Relaxed structures from a DFT study of the gas-phase oxidative addition Rh(CH2CHCH2)(CO)2 + H2O → RhH(CH2CHCH2)(OH)(CO)2

They can include metastable forms and fragments. Learned potentials proposed many of the starting structures.

A free molecule (5 C, 7 H, 3 O and 1 Rh atoms, singlet), relaxed in ωB97X-D3(BJ):
16
pbc="F F F"
Rh 0.288 0.558 -0.228
C -0.396 -0.948 1.457
H -0.854 -0.643 2.402
H 0.598 -1.401 1.487
C -1.186 -1.035 0.321
H -2.23 -0.705 0.403
C -0.635 -1.183 -1.004
H 0.222 -1.847 -1.138
H -1.336 -1.133 -1.842
C 1.384 1.823 0.803
O 2.106 2.491 1.363
C -1.165 1.71 -0.613
O -2.014 2.41 -0.898
H 0.835 1.044 -1.611
O 1.929 -0.611 -0.049
H 2.452 -0.531 -0.853
